Relaxed crystal structures

TlBi2Cl7 (P-1), relaxed in HSEsol:
{"group": "P-1", "cell": {"a": 7.044, "b": 8.673, "c": 10.667, "alpha": 76.17, "beta": 73.02, "gamma": 71.93}, "sites": [["Tl", "2i", 0.0436, 0.1762, 0.1328], ["Bi", "2i", 0.3076, 0.6283, 0.1649], ["Bi", "2i", 0.4319, 0.2553, 0.5277], ["Cl", "2i", 0.084, 0.2634, 0.7943], ["Cl", "2i", 0.1895, 0.3512, 0.3623], ["Cl", "2i", 0.2666, 0.475, 0.9894], ["Cl", "2i", 0.2802, 0.8492, 0.3219], ["Cl", "2i", 0.307, 0.9538, 0.6189], ["Cl", "2i", 0.3152, 0.8739, 0.9787], ["Cl", "2i", 0.3525, 0.5542, 0.6441]]}

TlBi2Br7 (P-1), relaxed in HSEsol:
{"group": "P-1", "cell": {"a": 7.455, "b": 9.032, "c": 11.295, "alpha": 75.23, "beta": 72.77, "gamma": 72.71}, "sites": [["Tl", "2i", 0.0426, 0.1624, 0.1159], ["Bi", "2i", 0.3161, 0.6323, 0.1577], ["Bi", "2i", 0.446, 0.2558, 0.521], ["Br", "2i", 0.0735, 0.2542, 0.8002], ["Br", "2i", 0.2012, 0.3553, 0.3593], ["Br", "2i", 0.2614, 0.4763, 0.988], ["Br", "2i", 0.2921, 0.8544, 0.3102], ["Br", "2i", 0.2914, 0.9587, 0.6159], ["Br", "2i", 0.3364, 0.8803, 0.9636], ["Br", "2i", 0.3324, 0.5504, 0.6436]]}

CsBi2Br7 (P-1), relaxed in HSEsol:
{"group": "P-1", "cell": {"a": 7.633, "b": 9.083, "c": 11.621, "alpha": 77.95, "beta": 74.58, "gamma": 74.92}, "sites": [["Cs", "2i", 0.0596, 0.1652, 0.1426], ["Bi", "2i", 0.3192, 0.6408, 0.1358], ["Bi", "2i", 0.4636, 0.2577, 0.5091], ["Br", "2i", 0.0511, 0.252, 0.8043], ["Br", "2i", 0.2719, 0.3455, 0.3243], ["Br", "2i", 0.2657, 0.4818, 0.9688], ["Br", "2i", 0.3681, 0.8412, 0.2851], ["Br", "2i", 0.2791, 0.9728, 0.5964], ["Br", "2i", 0.351, 0.8764, 0.9565], ["Br", "2i", 0.287, 0.5669, 0.6101]]}

CsBi2Br7 (Pnma), relaxed in HSEsol:
{"group": "Pnma", "cell": {"a": 14.057, "b": 7.533, "c": 13.437}, "sites": [["Cs", "4c", 0.4418, 0.75, 0.1854], ["Bi", "4c", 0.2468, 0.25, 0.0333], ["Bi", "4c", 0.2591, 0.25, 0.3323], ["Br", "4c", 0.4023, 0.25, 0.1817], ["Br", "8d", 0.1839, 0.004, 0.1851], ["Br", "8d", 0.3825, -0.0099, 0.4146], ["Br", "8d", 0.3734, -0.0093, 0.9531]]}

CsBi2Br7 (P42/m), relaxed in HSEsol:
{"group": "P4_2/m", "cell": {"a": 10.036, "c": 8.723}, "sites": [["Cs", "2b", 0.5, 0.5, 0], ["Bi", "4j", 0.1944, 0.8609, 0], ["Br", "2e", 0, 0, 0.25], ["Br", "4j", 0.3204, 0.0806, 0], ["Br", "8k", 0.347, 0.7546, 0.2197]]}

KBi2Br7 (P-1), relaxed in HSEsol:
{"group": "P-1", "cell": {"a": 11.199, "b": 11.822, "c": 6.937, "alpha": 66.78, "beta": 101, "gamma": 114.16}, "sites": [["K", "2i", 0.2579, 0.8911, 0.9487], ["Bi", "2i", 0.5559, 0.7192, 0.9617], ["Bi", "2i", 0.8517, 0.5738, 0.9746], ["Br", "2i", 0.3104, 0.0401, 0.2971], ["Br", "2i", 0.5107, 0.8147, 0.2225], ["Br", "2i", 0.7932, 0.6877, 0.2101], ["Br", "2i", 0.0834, 0.5714, 0.2298], ["Br", "2i", 0.3915, 0.4362, 0.2623], ["Br", "2i", 0.6825, 0.2925, 0.2611], ["Br", "2i", 1.021, 0.1931, 0.3072]]}
